Relaxed structures: P63/mmc NbSe2(0001) on Fm-3m HfO2(111)

7 cells of NbSe2(0001) on 7 of HfO2(111), with [5-1-40] along [2-31]; the film is strained by +2.8% and +2.8% in the plane and −1.8% along its normal. The learned potential PET-MAD placed the film on the substrate, for up to three pairs of terminations. DFT then relaxed up to 6 Å on each side of the interface, with the rest of the substrate held and the rest of the film rigid, and the same atoms of each slab alone.

The interface (49 Hf, 14 Nb, 98 O and 28 Se atoms), relaxed in r2SCAN+rVV10:
189
Lattice="-1.7812 9.2553 0 -7.1247 -6.1702 0 0 0 44.8" pbc="T T F"
O -7.123 -4.114 6.8
O -5.342 -1.029 6.8
O -1.779 -1.029 6.8
O -7.123 2.056 6.8
O -3.56 2.056 6.8
O -5.342 5.142 6.8
O -1.779 5.141 6.8
Hf -5.346 -3.091 7.599
Hf -7.128 -0.006 7.599
Hf -3.565 -0.006 7.599
Hf -5.346 3.079 7.599
Hf -1.784 3.079 7.599
Hf -3.565 6.164 7.599
Hf -1.784 9.249 7.599
O -7.124 -2.058 8.331
O -3.561 -2.058 8.331
O -5.343 1.027 8.331
O -1.78 1.027 8.331
O -7.124 4.112 8.331
O -3.561 4.112 8.331
O -1.78 7.197 8.331
O -5.343 -3.087 9.733
O -7.125 -0.002 9.733
O -3.562 -0.002 9.733
O -5.343 3.083 9.733
O -1.781 3.083 9.733
O -3.562 6.168 9.733
O -1.781 9.254 9.733
Hf -7.131 -2.059 10.475
Hf -3.568 -2.059 10.475
Hf -5.35 1.026 10.475
Hf -1.787 1.026 10.475
Hf -7.131 4.111 10.475
Hf -3.568 4.111 10.475
Hf -1.787 7.197 10.475
O -7.125 -4.115 11.203
O -5.344 -1.03 11.203
O -1.781 -1.03 11.203
O -7.125 2.055 11.203
O -3.563 2.055 11.203
O -5.344 5.14 11.203
O -1.782 5.14 11.203
O -7.125 -2.057 12.67
O -3.562 -2.057 12.67
O -5.343 1.028 12.67
O -1.781 1.028 12.67
O -7.125 4.114 12.67
O -3.562 4.114 12.67
O -1.781 7.199 12.67
Hf -7.125 -4.114 13.397
Hf -5.343 -1.028 13.397
Hf -1.781 -1.028 13.397
Hf -7.125 2.057 13.397
Hf -3.562 2.057 13.397
Hf -5.343 5.142 13.397
Hf -1.781 5.142 13.397
O -5.343 -3.085 14.124
O -7.125 0 14.124
O -3.562 0 14.124
O 0 0 14.124
O -5.343 3.085 14.124
O -1.781 3.085 14.124
O -3.562 6.17 14.124
O -7.125 -4.114 15.579
O -5.343 -1.028 15.579
O -1.781 -1.028 15.579
O -7.125 2.057 15.579
O -3.562 2.057 15.579
O -5.343 5.142 15.579
O -1.781 5.142 15.579
Hf -5.343 -3.085 16.306
Hf -7.125 0 16.306
Hf -3.562 0 16.306
Hf 0 0 16.306
Hf -5.343 3.085 16.306
Hf -1.781 3.085 16.306
Hf -3.562 6.17 16.306
O -7.125 -2.057 17.033
O -3.562 -2.057 17.033
O -5.343 1.028 17.033
O -1.781 1.028 17.033
O -7.125 4.114 17.033
O -3.562 4.114 17.033
O -1.781 7.199 17.033
O -5.343 -3.085 18.487
O -7.125 0 18.487
O -3.562 0 18.487
O 0 0 18.487
O -5.343 3.085 18.487
O -1.781 3.085 18.487
O -3.562 6.17 18.487
Hf -7.125 -2.057 19.215
Hf -3.562 -2.057 19.215
Hf -5.343 1.028 19.215
Hf -1.781 1.028 19.215
Hf -7.125 4.114 19.215
Hf -3.562 4.114 19.215
Hf -1.781 7.199 19.215
O -7.125 -4.114 19.942
O -5.343 -1.028 19.942
O -1.781 -1.028 19.942
O -7.125 2.057 19.942
O -3.562 2.057 19.942
O -5.343 5.142 19.942
O -1.781 5.142 19.942
O -7.122 -2.058 21.411
O -3.565 -2.058 21.41
O -5.34 1.03 21.412
O -1.784 1.03 21.411
O -7.125 4.117 21.41
O -3.562 4.11 21.412
O -1.781 7.199 21.407
Hf -7.12 -4.112 22.147
Hf -5.345 -1.033 22.147
Hf -1.781 -1.028 22.136
Hf -7.125 2.057 22.136
Hf -3.562 2.057 22.139
Hf -5.347 5.146 22.147
Hf -1.781 5.142 22.136
O -5.343 -3.085 22.892
O -7.124 0.005 22.872
O -3.562 -0.005 22.88
O -0.004 -0.001 22.873
O -5.349 3.088 22.879
O -1.776 3.088 22.879
O -3.56 6.168 22.873
O -7.124 -4.124 24.285
O -5.353 -1.023 24.284
O -1.779 -1.038 24.274
O -7.135 2.06 24.274
O -3.563 2.058 24.274
O -5.335 5.147 24.285
O -1.774 5.148 24.273
Hf -5.343 -3.085 25.047
Hf -7.129 0.005 25.004
Hf -3.562 -0.003 25.005
Hf -5.348 3.086 25.005
Hf -1.778 3.087 25.005
Hf -3.556 6.172 25.006
Hf -1.784 9.25 25.007
O -7.128 -2.066 25.79
O -3.569 -2.049 25.79
O -5.357 1.049 25.773
O -1.793 1.007 25.772
O -7.114 4.115 25.791
O -3.537 4.116 25.775
O -1.781 7.197 25.796
Se -5.349 -3.079 28.71
Se -4.79 0.412 28.723
Se -1.538 1.819 28.74
Se -7.681 2.605 28.683
Se -4.391 3.897 28.701
Se -1.043 5.291 28.666
Se -3.811 7.483 28.703
Nb -6.611 -4.761 30.329
Nb -6.17 -1.118 30.323
Nb -5.024 5.817 30.322
Nb -2.765 0.129 30.355
Nb -5.682 2.312 30.351
Nb -2.347 3.749 30.35
Nb -1.774 7.139 30.353
Se -5.35 -3.085 31.901
Se -4.818 0.412 31.967
Se -1.537 1.79 31.958
Se -7.676 2.621 31.99
Se -4.376 3.913 31.985
Se -1.026 5.268 32.002
Se -3.835 7.47 31.969
Se -7.408 -2.813 34.979
Se -4.1 -1.491 34.979
Se -0.792 -0.169 34.979
Se -6.899 0.712 34.979
Se -3.591 2.035 34.979
Se -6.39 4.238 34.979
Se -3.082 5.56 34.979
Nb -6.642 -4.723 36.59
Nb -6.133 -1.198 36.59
Nb -2.825 0.125 36.59
Nb -5.624 2.328 36.59
Nb -2.316 3.65 36.59
Nb -5.115 5.854 36.59
Nb -1.807 7.176 36.59
Se -7.407 -2.816 38.222
Se -4.1 -1.494 38.222
Se -0.792 -0.172 38.222
Se -6.899 0.709 38.222
Se -3.591 2.032 38.222
Se -6.39 4.235 38.222
Se -3.082 5.558 38.222

The strained slab of P63/mmc NbSe2(0001) alone (14 Nb and 28 Se atoms), relaxed in r2SCAN+rVV10:
42
Lattice="-1.7812 9.2553 0 -7.1247 -6.1702 0 0 0 22.4" pbc="T T F"
Se -5.371 -3.093 6.436
Se -2.063 -1.771 6.436
Se -4.862 0.432 6.436
Se -1.554 1.755 6.436
Se -7.661 2.636 6.436
Se -4.353 3.958 6.436
Se -1.045 5.28 6.436
Nb -6.64 -4.718 8.08
Nb -6.131 -1.192 8.08
Nb -2.823 0.13 8.08
Nb -5.622 2.334 8.08
Nb -2.314 3.656 8.08
Nb -5.113 5.86 8.08
Nb -1.805 7.182 8.08
Se -5.369 -3.101 9.702
Se -2.061 -1.779 9.702
Se -4.861 0.425 9.703
Se -1.552 1.747 9.703
Se -7.659 2.628 9.702
Se -4.351 3.951 9.702
Se -1.044 5.273 9.703
Se -7.426 -2.817 12.651
Se -4.118 -1.495 12.651
Se -0.81 -0.173 12.651
Se -6.917 0.709 12.651
Se -3.609 2.031 12.651
Se -6.408 4.235 12.651
Se -3.1 5.557 12.651
Nb -6.66 -4.727 14.262
Nb -6.151 -1.201 14.262
Nb -2.844 0.121 14.262
Nb -5.643 2.325 14.262
Nb -2.335 3.647 14.262
Nb -5.134 5.851 14.262
Nb -1.826 7.173 14.262
Se -7.426 -2.82 15.893
Se -4.118 -1.498 15.893
Se -0.81 -0.176 15.893
Se -6.917 0.706 15.893
Se -3.609 2.028 15.893
Se -6.408 4.232 15.893
Se -3.1 5.554 15.893
